Relaxed structures: amorphous SiO2/HfO2 with an oxide layer of 75% Ta and 25% Nd

Each slab has the added oxide between SiO2 below and HfO2 above. Learned potentials melted, quenched and relaxed it. DFT then relaxed only its middle, for up to 12 steps.

A slab (Hf24Nd2O114Si24Ta6), relaxed in r2SCAN:
170
Lattice="10.5 0 0 0 10.5 0 0 0 30" pbc="T T F"
O 9.98 6.447 5.319
O 8.835 9.25 5.339
O 8.344 1.584 5.746
O 1.002 4.284 5.665
Si 9.176 7.733 5.957
O 4.013 0.08 6.12
O 3.7 4.014 6.082
O 8.813 4.104 6.06
O 7.734 7.048 6.149
O 5.351 8.254 6.113
O 2.123 1.965 6.185
Si 10.143 5.045 6.159
Si 8.335 0.041 6.268
O 6.27 3.27 6.331
Si 2.203 3.553 6.49
O 1.362 9.98 6.544
Si 7.845 2.907 6.581
O 6.756 10.362 6.608
O 5.545 5.747 6.7
Si 5.262 9.753 6.736
Si 2.582 0.539 6.773
Si 6.294 7.138 6.83
Si 5.084 4.227 6.899
O 10.095 8.07 7.254
O 9.394 0.018 7.523
Si 0.196 9.522 7.609
O 10.331 5.324 7.761
O 1.98 3.914 8.079
O 7.871 2.614 8.196
O 4.989 9.603 8.323
O 2.798 0.661 8.372
O 6.611 7.559 8.378
O 4.756 4.007 8.468
Si 0.583 4.335 8.808
O 10.26 2.956 8.981
O 0.914 9.46 9.058
Si 6.062 8.789 9.264
Si 8.82 2.5 9.479
O 3.056 8.684 9.533
Si 2.289 10.087 9.525
Si 4.864 4.924 9.848
O 3.769 6.127 9.824
O 7.362 9.588 9.771
O 8.971 1.073 10.232
O 0.863 4.748 10.372
O 6.229 5.649 10.427
O 8.186 3.572 10.499
Si 3.772 7.637 10.484
O 5.282 8.22 10.533
Si 7.804 0.163 10.883
O 1.91 0.193 10.974
O 4.599 3.788 10.979
O 6.563 1.141 11.144
O 4.066 1.164 11.66
O 1.802 2.641 11.882
Si 0.962 4.042 11.875
Si 6.634 6.17 11.94
O 3.176 7.731 11.94
Ta 5.43 2.428 11.956
Si 8.416 3.936 12.049
Si 2.513 1.211 12.06
O 7.016 7.727 12.205
O 8.085 5.489 12.293
O 8.235 9.993 12.311
O 9.959 3.634 12.415
O 7.209 3.181 12.855
O 1.652 5.049 12.909
O 5.492 5.753 12.995
Si 7.774 8.711 13.193
O 2.455 0.692 13.618
O 4.834 2.664 13.655
Nd 2.589 6.819 13.735
O 9.053 8.013 13.894
O 6.814 9.139 14.478
O 1.021 9.251 14.45
Nd 5.928 4.3 14.672
Si 1.963 10.484 14.963
O 4.213 6.403 15.41
Hf 10.173 8.229 15.448
O 0.783 6.581 15.518
O 7.979 4.032 15.836
O 1.325 1.144 15.946
Si 6.887 9.187 16.094
O 2.927 9.754 16.098
O 4.705 2.648 16.212
O 0.147 3.598 16.161
O 6.245 0.101 16.609
O 8.47 8.976 16.552
Hf 1.181 5.161 16.822
O 5.996 8.007 16.826
O 9.362 0.911 17.134
O 6.003 5.167 17.148
Ta 4.759 6.589 17.135
O 0.573 9.127 17.109
Ta 0.281 2.073 17.226
O 3.131 5.139 17.281
Ta 5.311 1.562 17.425
Ta 7.798 4.267 17.602
Ta 2.316 9.584 17.97
O 6.828 2.542 18.089
O 8.507 5.932 18.086
O 3.806 0.48 18.215
O 3.516 8.098 18.173
O 1.523 3.291 18.402
O 0.714 6.149 18.374
Hf 9.448 9.787 18.387
O 9.372 3.161 18.554
O 0.877 0.575 18.78
O 4.41 2.648 19.101
Hf 3.416 4.367 19.116
O 8.073 8.313 19.125
O 4.521 6.091 19.221
O 7.811 0.473 19.308
O 0.85 8.641 19.44
O 7.253 4.398 19.782
Hf 8.045 6.243 20.022
Hf 7.734 2.398 20.062
O 2.924 9.734 20.139
Hf 0.432 3.481 20.224
Hf 0.796 6.67 20.246
Hf 4.304 7.987 20.225
O 5.449 9.761 20.217
Hf 4.181 0.959 20.3
O 2.024 4.788 20.445
O 9.84 5.049 20.445
Hf 7.458 9.407 20.596
O 9.547 9.97 20.624
Hf 0.961 10.289 20.753
O 2.32 1.64 20.926
O 6.028 1.763 20.949
O 9.596 2.109 20.941
O 6.287 7.364 20.862
O 2.606 7.262 20.978
O 9.498 7.324 21.003
O 0.781 3.367 22.544
O 4.279 3.366 22.547
O 7.784 3.37 22.549
O 0.785 8.617 22.556
O 4.294 8.62 22.554
O 7.79 8.621 22.559
O 0.786 0.843 22.738
O 4.285 0.844 22.744
O 0.785 6.096 22.742
O 4.285 6.096 22.742
O 7.785 6.097 22.749
O 7.786 0.847 22.75
Hf 2.534 1.961 23.028
Hf 6.034 1.962 23.035
Hf 9.537 1.962 23.032
Hf 2.536 7.212 23.037
Hf 6.037 7.213 23.041
Hf 9.537 7.215 23.042
Hf 0.783 4.625 24.127
Hf 4.282 4.626 24.128
Hf 7.784 4.627 24.133
Hf 0.787 9.88 24.134
Hf 4.287 9.878 24.136
Hf 7.787 9.879 24.14
O 2.532 3.337 24.497
O 6.033 3.336 24.502
O 9.534 3.338 24.501
O 2.539 8.587 24.506
O 6.037 8.589 24.51
O 9.537 8.588 24.514
O 2.534 0.529 24.559
O 6.034 0.529 24.564
O 9.54 0.53 24.561
O 2.534 5.776 24.558
O 6.031 5.776 24.564
O 9.536 5.777 24.562

A slab (Hf24Nd2O114Si24Ta6), relaxed in r2SCAN:
170
Lattice="10.5 0 0 0 10.5 0 0 0 30" pbc="T T F"
O 6.786 10.088 5.37
O 1.712 0.873 5.499
O 9.535 0.22 5.576
O 4.285 0.281 5.564
O 4.627 8.132 5.63
O 7.779 2.079 5.93
O 3.583 2.873 5.922
O 4.343 5.45 5.877
O 2.183 6.984 5.945
Si 5.308 9.598 5.981
Si 8.001 0.454 6.108
Si 3.167 1.306 6.131
Si 0.483 0.132 6.31
Si 3.774 6.914 6.341
O 9.868 6.897 6.255
O 8.024 4.979 6.521
O 0.832 9.074 6.584
Si 4.42 4.039 6.705
Si 0.841 7.464 6.733
Si 7.532 3.424 6.854
O 5.934 3.531 6.912
Si 8.569 6.41 7.144
O 7.524 7.674 7.386
O 5.565 9.463 7.578
O 7.997 10.326 7.638
O 3.092 1.121 7.736
O 0.487 0.898 7.757
O 3.866 6.94 7.986
Si 7.041 9.083 8.14
O 8.294 2.97 8.205
O 3.903 4.361 8.219
O 1.005 6.893 8.257
Si 1.804 0.98 8.702
O 9.058 6.115 8.654
Si 3.947 5.738 9.092
Si 9.122 4.54 9.283
O 1.492 10.074 9.644
Si 1.099 6.228 9.71
O 6.859 8.626 9.659
O 2.157 2.093 9.82
O 0.207 4.797 9.752
O 5.391 6.136 9.76
O 2.64 5.782 10.041
Si 6.006 7.482 10.461
O 8.249 4.339 10.631
O 0.775 7.553 10.636
O 4.042 0.359 10.654
Si 1.056 9.14 10.923
Si 3.302 1.796 10.951
O 4.686 8.255 10.999
O 4.471 2.895 11.091
O 7.104 6.993 11.549
Si 3.981 9.562 11.6
O 10.214 9.695 11.713
O 2.398 9.251 11.942
O 5.801 4.852 12.12
Ta 7.675 5.304 12.189
O 2.528 1.656 12.362
O 7.434 9.607 12.4
Si 4.82 3.642 12.526
O 9.468 5.945 12.644
Si 9.035 9.594 12.854
O 4.729 9.815 13.042
O 3.344 4.051 13.1
Si 2.257 2.876 13.441
O 0.769 3.383 13.389
Si 6.268 9.435 13.537
O 5.569 2.779 13.65
O 1.171 7.442 13.615
O 9.19 8.249 13.724
Si 10.172 6.937 13.76
O 9.101 0.377 13.864
O 7.66 4.535 13.95
O 6.17 7.907 14.085
Nd 2.274 9.084 14.593
O 6.644 10.391 14.78
O 2.595 2.147 14.856
Nd 9.7 3.725 14.863
Si 8.063 0.621 15.121
O 10.048 6.064 15.137
O 7.858 2.21 15.187
O 5.297 5.209 15.258
Ta 6.327 3.558 15.374
Ta 5.398 7.056 15.608
O 0.447 9.754 15.588
O 3.754 7.819 15.73
O 5.07 2.469 16.283
O 8.61 0.092 16.543
Ta 3.221 2.304 16.659
O 8.985 7.708 16.775
O 7.215 4.097 16.929
O 10.135 4.297 16.951
O 2.505 0.642 17.095
O 2.403 3.889 17.091
O 6.344 7.461 17.075
Ta 9.99 9.261 17.069
Ta 10.147 6.126 17.186
O 0.987 7.605 17.222
O 0.594 9.703 18.603
O 8.825 6.023 18.673
O 6.152 2.21 18.841
O 3.483 2.3 18.799
O 0.843 5.714 18.791
O 8.643 9.322 18.843
O 0.964 2.307 18.945
O 3.384 5.859 18.921
O 6.111 9.418 18.875
O 8.643 2.229 18.962
Hf 7.284 3.92 19.035
O 6.297 5.745 19.017
Hf 7.186 7.606 19.029
O 3.21 9.234 18.966
Hf 2.163 7.486 19.09
Hf 2.087 0.581 19.161
Hf 2.082 4.041 19.164
Hf 7.294 0.564 19.279
Hf 4.763 2.287 20.416
Hf 10.028 2.324 20.398
Hf 4.783 5.779 20.411
Hf 9.934 5.819 20.433
O 0.613 7.641 20.402
Hf 4.686 9.31 20.398
Hf 9.94 9.349 20.439
O 5.862 3.974 20.612
O 5.821 7.595 20.562
O 0.61 0.524 20.693
O 5.871 0.559 20.742
O 0.6 4.108 20.656
O 8.565 4.177 20.732
O 3.334 0.59 20.819
O 3.331 4.017 20.817
O 8.551 7.543 20.812
O 8.556 0.496 20.877
O 3.317 7.534 20.875
O 4.455 2.313 22.521
O 9.706 2.309 22.517
O 4.456 5.812 22.519
O 9.705 5.808 22.517
O 4.455 9.31 22.52
O 9.705 9.307 22.518
O 1.927 2.309 22.716
O 7.178 2.308 22.715
O 1.927 5.811 22.714
O 7.176 5.808 22.713
O 1.927 9.311 22.715
O 7.176 9.309 22.713
Hf 3.039 0.56 23.004
Hf 8.29 0.559 23
Hf 3.04 4.062 23.004
Hf 8.291 4.059 23
Hf 3.041 7.561 23.003
Hf 8.29 7.559 23
Hf 0.453 2.308 24.103
Hf 5.705 2.309 24.105
Hf 0.452 5.808 24.103
Hf 5.703 5.808 24.104
Hf 0.454 9.308 24.104
Hf 5.704 9.308 24.104
O 1.598 0.558 24.527
O 4.406 0.562 24.478
O 6.848 0.558 24.526
O 9.655 0.561 24.475
O 1.597 4.059 24.526
O 4.406 4.065 24.479
O 6.848 4.058 24.525
O 9.656 4.06 24.476
O 1.598 7.559 24.527
O 4.407 7.562 24.479
O 6.849 7.558 24.523
O 9.656 7.559 24.475

A slab (Hf24Nd2O114Si24Ta6), relaxed in r2SCAN:
170
Lattice="10.5 0 0 0 10.5 0 0 0 29" pbc="T T F"
O 10.209 9.089 5.037
O 7.659 10.104 5.027
O 9.969 1.146 5.125
O 5.818 1.536 5.142
O 5.078 9.391 5.102
O 4.571 6.675 5.218
O 2.568 8.235 5.237
O 1.618 2.688 5.388
Si 6.171 0 5.603
O 4.926 4.071 5.589
O 2.42 5.132 5.629
Si 9.177 10.267 5.558
Si 4.148 8.184 5.691
O 7.561 3.459 5.777
Si 1.2 8.951 5.751
O 1.77 10.483 5.763
Si 0.911 1.338 5.894
Si 6.017 2.934 5.981
Si 4.015 5.354 6.006
Si 1.333 4.062 6.222
O 10.188 4.301 6.229
Si 8.727 3.839 6.866
O 0.701 8.116 7.055
O 6.209 0.022 7.233
O 9.097 10.41 7.197
O 4.386 8.223 7.314
O 0.667 1.459 7.493
O 5.759 2.565 7.552
O 4.184 5.686 7.615
O 1.819 3.884 7.744
O 8.077 5.046 7.727
O 8.884 2.545 7.839
Si 9.695 1.157 8.083
Si 5.887 1.155 8.343
Si 4.749 7.035 8.374
O 6.361 6.863 8.585
Si 0.97 7.788 8.59
O 1.993 6.665 8.828
Si 7.352 5.663 9.059
O 4.52 0.939 9.216
Si 1.76 3.79 9.345
O 7.109 1.05 9.398
O 9.967 0.824 9.609
O 2.26 2.289 9.741
O 0.247 8.556 9.735
O 0.213 3.979 9.774
O 4.136 7.268 9.811
O 8.557 6.266 9.952
O 6.492 4.687 10.082
Si 3.701 1.845 10.304
O 2.554 4.851 10.251
O 8.487 2.999 10.485
O 4.471 3.242 10.508
Si 2.866 6.435 10.474
Si 7.633 1.661 10.791
Si 9.862 3.582 11.072
Si 10.099 0.772 11.22
Si 5.812 3.721 11.224
O 1.851 7.415 11.234
O 8.52 0.619 11.65
Si 8.785 6.328 11.564
Si 0.602 8.382 11.592
O 3.539 1.087 11.731
O 6.433 2.261 11.657
O 0.505 10.062 11.692
O 0.054 2.267 11.811
O 3.862 6.142 11.876
O 9.708 7.581 11.914
O 9.518 4.892 11.979
O 7.335 6.515 12.278
O 5.713 4.434 12.675
Ta 5.437 6.474 12.72
O 5.325 8.422 12.696
Si 3.538 1.306 13.345
O 1.168 8.392 13.251
O 5.081 1.043 13.917
O 3.16 2.769 13.887
O 2.711 0.081 14.01
Ta 5.715 9.709 13.993
O 7.522 9.724 14.041
O 5.165 6.207 14.538
Ta 1.353 9.421 14.726
O 0.012 0.238 14.995
Nd 5.18 3.701 15.131
O 1.363 5.666 15.066
Nd 1.459 3.306 15.421
O 10.15 8.214 15.383
O 5.158 8.809 15.46
Hf 8.751 9.932 15.666
O 7.843 1.104 16.147
O 9.566 5.158 16.096
O 2.151 8.423 16.122
Ta 0.297 6.616 16.16
O 3.393 4.347 16.286
O 6.709 5.097 16.26
Hf 5.892 7.033 16.307
O 7.559 8.26 16.37
O 2.544 1.601 16.573
Hf 8.267 5.076 17.629
O 4.286 6.836 17.62
O 1.084 3.639 17.766
O 1.479 6.568 17.84
O 9.443 6.918 17.837
O 9.256 10.002 17.753
O 6.122 2.782 17.853
O 8.869 3.192 17.93
O 3.956 10.106 17.959
Hf 7.823 1.436 18.123
Hf 2.761 4.821 18.145
O 1.486 10.099 18.13
O 6.868 6.67 18.19
Hf 2.761 8.408 18.153
O 6.75 10.104 18.234
Ta 2.803 1.153 18.32
Hf 8.014 8.444 18.423
O 3.547 2.994 18.552
Hf 10.439 3.264 19.4
O 9.431 1.382 19.534
Ta 5.302 3.093 19.522
O 9.4 5.025 19.525
Hf 0.03 10.187 19.489
O 4.198 4.959 19.594
Hf 5.383 6.583 19.561
Hf 0.144 6.656 19.555
Hf 5.313 10.033 19.572
O 4.192 8.287 19.693
O 4.255 1.258 19.824
O 1.462 1.477 19.823
O 6.594 4.678 19.914
O 1.546 8.265 19.88
O 9.478 8.441 19.86
O 6.702 1.561 19.982
O 1.452 4.935 19.955
O 6.708 8.347 20.042
O 0.309 3.126 21.616
O 5.56 3.128 21.62
O 0.314 6.629 21.619
O 5.563 6.626 21.619
O 0.312 10.13 21.619
O 5.563 10.129 21.621
O 2.838 3.128 21.818
O 8.088 3.126 21.816
O 2.841 6.626 21.817
O 8.091 6.627 21.814
O 2.841 10.128 21.817
O 8.089 10.127 21.823
Hf 1.727 1.376 22.102
Hf 6.977 1.377 22.106
Hf 1.727 4.877 22.103
Hf 6.976 4.877 22.103
Hf 1.729 8.377 22.103
Hf 6.978 8.376 22.105
Hf 4.312 3.127 23.207
Hf 9.564 3.126 23.204
Hf 4.315 6.625 23.206
Hf 9.563 6.626 23.204
Hf 4.314 10.127 23.206
Hf 9.567 10.126 23.207
O 0.362 1.378 23.576
O 3.169 1.377 23.629
O 5.611 1.379 23.578
O 8.421 1.379 23.631
O 0.359 4.876 23.574
O 3.168 4.877 23.632
O 5.61 4.876 23.576
O 8.419 4.877 23.627
O 0.361 8.378 23.575
O 3.171 8.378 23.628
O 5.611 8.375 23.577
O 8.42 8.374 23.631

A slab (Hf24Nd2O114Si24Ta6), relaxed in r2SCAN:
170
Lattice="10.5 0 0 0 10.5 0 0 0 30" pbc="T T F"
O 7.376 3.233 5.064
O 6.539 0.26 5.472
Si 7.037 1.801 5.849
O 9.09 5.178 5.964
O 6.461 5.6 6.018
Si 7.638 4.477 6.105
O 8.537 1.467 6.377
O 10.352 9.984 6.433
O 4.227 7.091 6.478
O 6.605 8.215 6.536
O 5.668 2.308 6.589
O 0.634 2.072 6.657
O 10.481 7.232 6.692
Si 6.073 9.755 6.688
Si 5.798 6.813 6.847
O 4.453 9.65 6.825
Si 9.944 0.983 6.963
O 2.06 8.692 6.959
O 3.15 3.108 7.054
O 0.946 4.693 7.065
Si 10.15 5.696 7.089
Si 0.469 8.68 7.209
Si 3.575 8.362 7.295
Si 1.544 3.213 7.395
O 7.687 3.846 7.603
Si 4.573 2.698 7.714
O 6.627 10.364 8.104
O 5.784 6.479 8.454
O 9.738 0.863 8.564
O 5.279 3.87 8.629
O 9.519 5.755 8.582
O 4.537 1.378 8.67
O 0.088 8.867 8.791
O 3.736 7.984 8.884
O 1.504 2.949 8.982
Si 6.876 3.673 8.987
Si 5.978 0.838 9.236
O 6.942 2.121 9.499
O 9.363 2.977 9.592
Si 4.802 7.03 9.639
Si 9.573 1.412 10.066
O 7.575 4.739 10.065
Si 9.077 5.419 10.081
Si 0.4 3.29 10.157
Si 10.318 8.004 10.158
O 3.977 5.803 10.289
O 1.225 7.29 10.54
O 9.084 6.996 10.554
O 5.8 10.496 10.566
O 10.468 4.747 10.775
O 5.487 7.888 10.83
O 0.43 1.856 10.953
O 8.702 0.564 11.108
O 10.257 9.052 11.426
Si 5.998 9.248 11.572
Si 3.841 5.274 11.805
O 3.076 3.841 11.907
O 7.542 8.998 11.965
Si 8.936 9.799 12.141
O 2.74 9.496 12.234
Ta 1.786 7.918 12.258
O 5.298 5.078 12.432
O 2.963 6.471 12.614
O 5.171 9.698 12.883
O 3.526 1.402 13.033
Si 3.063 2.943 13.31
Si 3.727 10.313 13.316
O 9.36 9.933 13.657
O 1.548 3.082 13.836
O 0.915 7.997 13.844
O 7.592 5.14 14.145
Ta 5.702 4.974 14.335
O 4.1 3.65 14.355
O 10.221 4.934 14.537
O 4.974 6.523 14.786
O 3.365 9.841 14.807
Si 0.871 3.916 15.083
Si 8.838 5.602 15.1
O 8.934 7.214 15.19
Ta 10.175 9.092 15.317
O 0.746 0.038 15.739
Nd 2.696 7.114 15.679
O 2.083 4.777 15.768
O 5.735 0.197 15.887
O 0.261 2.837 16.086
O 5.793 4.059 16.08
O 3.231 1.718 16.424
O 0.602 7.908 16.471
O 8.771 9.563 16.511
O 8.487 5.093 16.627
Ta 4.073 10.459 16.673
Hf 3.758 3.855 16.851
O 3.972 8.517 16.99
Hf 1.151 1.438 17.153
O 3.971 5.868 17.172
Hf 7.127 0.005 17.348
Nd 8.774 7.364 17.644
O 7.657 1.979 17.724
O 6.698 8.441 17.747
Hf 7.072 3.913 17.779
O 2.063 3.292 18.156
Hf 5.13 7.187 18.233
O 2.451 10.393 18.185
O 5.117 0.406 18.331
O 10.23 1.077 18.415
O 5.034 3.675 18.465
O 6.916 5.924 18.578
O 7.763 10.421 19.238
O 0.856 5.447 19.426
O 0.619 8.414 19.414
O 8.056 3.792 19.586
O 4.159 8.584 19.553
Hf 8.917 1.65 19.717
Ta 2.285 9.191 19.713
O 4.369 6.005 19.767
Ta 1.535 3.684 19.972
O 8.878 7.474 20.102
Hf 4.612 0.823 20.293
O 3.143 2.416 20.295
O 0.044 2.735 20.388
Hf 4.554 3.926 20.531
Hf 7.729 5.658 20.533
O 5.731 2.304 20.675
Hf 0.446 6.819 20.746
O 6.395 7.525 20.78
Hf 7.742 9.171 20.788
O 2.37 7.594 21.035
O 2.696 10.373 21.088
O 9.219 0.066 21.201
O 2.623 4.736 21.236
Hf 4.435 7.335 21.226
O 5.957 10.139 21.264
O 6.033 5.03 21.37
O 9.559 5.425 21.353
O 0.79 3.64 22.913
O 4.284 3.641 22.912
O 7.787 3.645 22.907
O 0.784 8.891 22.91
O 4.293 8.892 22.908
O 7.783 8.893 22.91
O 0.786 0.916 23.11
O 4.289 0.916 23.104
O 7.787 0.921 23.095
O 0.789 6.166 23.105
O 4.287 6.168 23.102
O 7.786 6.169 23.103
Hf 2.538 5.051 23.398
Hf 6.036 5.053 23.393
Hf 9.536 5.054 23.393
Hf 2.536 10.303 23.393
Hf 6.039 10.301 23.392
Hf 9.534 10.303 23.394
Hf 0.787 2.389 24.497
Hf 4.289 2.386 24.495
Hf 7.787 2.387 24.489
Hf 0.787 7.637 24.493
Hf 4.288 7.637 24.493
Hf 7.786 7.638 24.494
O 2.538 1.238 24.921
O 6.041 1.236 24.918
O 9.532 1.239 24.92
O 2.536 3.679 24.871
O 6.035 3.678 24.863
O 9.535 3.681 24.864
O 2.538 6.489 24.921
O 6.035 6.487 24.92
O 9.537 6.489 24.919
O 2.537 8.93 24.862
O 6.036 8.929 24.868
O 9.532 8.93 24.865

A slab (Hf24Nd2O114Si24Ta6), relaxed in r2SCAN:
170
Lattice="10.5 0 0 0 10.5 0 0 0 30" pbc="T T F"
O 6.931 1.698 5.274
O 6.355 4.455 5.503
O 7.755 9.486 5.498
O 8.863 3.273 5.623
O 6.727 7.056 5.773
Si 7.271 3.165 5.918
O 9.401 7.14 5.861
Si 6.895 0.259 6.075
O 0.881 2.665 6.111
O 5.298 10.439 6.078
O 4.234 6.1 6.188
Si 8.002 7.991 6.16
Si 5.842 5.8 6.319
O 1.516 6.285 6.327
O 3.029 1.208 6.696
O 3.01 3.944 6.718
Si 10.006 3.238 6.76
Si 2.876 5.554 6.912
Si 10.464 6.344 6.867
Si 2.219 2.569 7.03
O 10.113 4.796 7.206
Si 4.367 0.51 7.281
O 7.133 3.147 7.531
O 7.339 0.576 7.634
O 8.03 8.326 7.744
O 6.109 5.636 7.906
O 9.803 2.257 8.079
O 5.075 1.674 8.184
O 4.183 9.731 8.243
O 10.271 7.116 8.291
Si 6.678 1.872 8.401
O 2.779 5.827 8.511
O 1.797 2.549 8.61
Si 8.895 7.682 8.949
Si 0.401 2.1 9.303
Si 6.579 5.879 9.396
O 8.031 6.432 9.56
Si 4.122 9.222 9.829
O 0.722 0.638 9.889
O 7.025 2.271 9.889
O 3.97 7.577 9.946
Si 2.902 6.31 10.02
O 9.239 8.816 9.972
O 5.593 9.663 10.43
O 10.429 3.018 10.514
O 1.454 6.647 10.633
O 2.77 9.74 10.552
O 3.507 4.987 10.757
O 5.919 5.598 10.762
Si 1.46 10.489 11.198
Si 6.905 2.493 11.518
Si 9.394 8.803 11.597
Si 4.775 4.779 11.738
O 5.558 3.375 11.851
O 0.162 9.751 11.894
Si 6.412 9.941 11.863
O 8.256 3.248 11.954
Si 9.888 3.417 11.998
Si 0.605 6.329 12.022
O 7.899 9.231 12.039
O 6.715 1.016 12.08
O 10.292 4.976 12.067
O 9.916 7.396 12.111
O 2.038 0.836 12.441
O 5.354 9.431 12.908
O 4.298 5.399 13.135
O 1.738 6.374 13.12
O 0.051 2.552 13.155
Si 3.14 6.32 13.924
O 6.414 7.27 13.94
O 3.771 7.795 14.031
Ta 1.175 1.182 14.182
Si 5.282 8.402 14.175
O 9.807 0.546 14.688
O 7.447 2.633 14.841
O 9.006 7.372 14.813
O 2.209 2.187 15.142
O 1.68 9.899 15.344
O 2.777 5.769 15.379
O 5.602 9.233 15.498
Ta 7.413 6.742 15.569
Ta 8.748 1.713 15.831
O 7.547 4.943 15.902
Nd 9.677 9.056 16.029
O 5.473 6.607 16.214
O 4.606 4.116 16.336
O 5.52 1.715 16.443
Ta 6.36 3.415 16.408
O 7.931 0.103 16.464
O 10.294 2.453 16.601
Ta 3.943 5.919 16.9
Hf 5.963 10.312 17.136
O 7.746 7.708 17.166
Ta 2.302 9.609 17.163
O 7.848 2.605 17.342
O 0.783 8.268 17.342
O 3.962 10.448 17.386
O 3.347 7.698 17.473
O 1.449 0.64 17.828
Nd 3.943 2.328 18.381
Hf 0.25 2.173 18.596
O 6.061 3.777 18.554
O 3.576 5.094 18.572
O 9.063 1.043 18.942
O 5.982 1.134 18.89
O 6.026 9.17 18.868
O 5.571 6.668 19.044
O 9.175 9.01 19.036
O 1.877 3.215 19.062
O 9.323 3.586 19.218
O 2.262 9.131 19.247
Hf 7.49 7.625 19.313
Hf 0.408 7.874 19.273
Hf 7.556 2.357 19.393
O 9.469 6.481 19.386
Hf 3.722 7.472 19.597
O 1.821 6.541 19.748
O 3.855 0.836 20.27
Hf 5.63 4.993 20.327
O 0.558 0.987 20.426
Hf 2.393 4.679 20.432
Hf 5.727 10.35 20.526
Hf 9.14 4.941 20.636
O 7.364 6.064 20.62
Hf 9.215 10.333 20.572
O 4.105 3.541 20.829
Hf 2.202 10.461 20.799
O 7.475 0.869 20.886
O 7.408 3.652 20.976
O 3.989 6.022 20.971
O 4.117 8.897 21.004
O 7.47 8.861 20.968
O 0.429 8.964 21.03
O 0.513 4.306 21.121
O 2.246 1.948 22.629
O 5.748 1.948 22.628
O 9.244 1.942 22.626
O 2.24 7.197 22.627
O 5.746 7.199 22.624
O 9.249 7.192 22.625
O 2.246 4.473 22.817
O 5.745 4.474 22.815
O 9.245 4.468 22.821
O 2.246 9.723 22.818
O 5.745 9.725 22.816
O 9.247 9.719 22.818
Hf 0.496 3.354 23.11
Hf 3.995 3.357 23.11
Hf 7.494 3.355 23.111
Hf 0.495 8.603 23.111
Hf 3.994 8.609 23.107
Hf 7.495 8.606 23.106
Hf 2.246 0.69 24.21
Hf 5.747 0.691 24.209
Hf 9.246 0.688 24.209
Hf 2.245 5.941 24.209
Hf 5.746 5.942 24.206
Hf 9.246 5.94 24.209
O 0.493 1.98 24.581
O 3.996 1.982 24.581
O 7.496 1.982 24.585
O 0.497 4.789 24.636
O 3.996 4.792 24.635
O 7.493 4.792 24.636
O 0.493 7.23 24.586
O 3.994 7.233 24.577
O 7.495 7.233 24.577
O 0.496 10.039 24.637
O 3.997 10.04 24.637
O 7.495 10.04 24.632
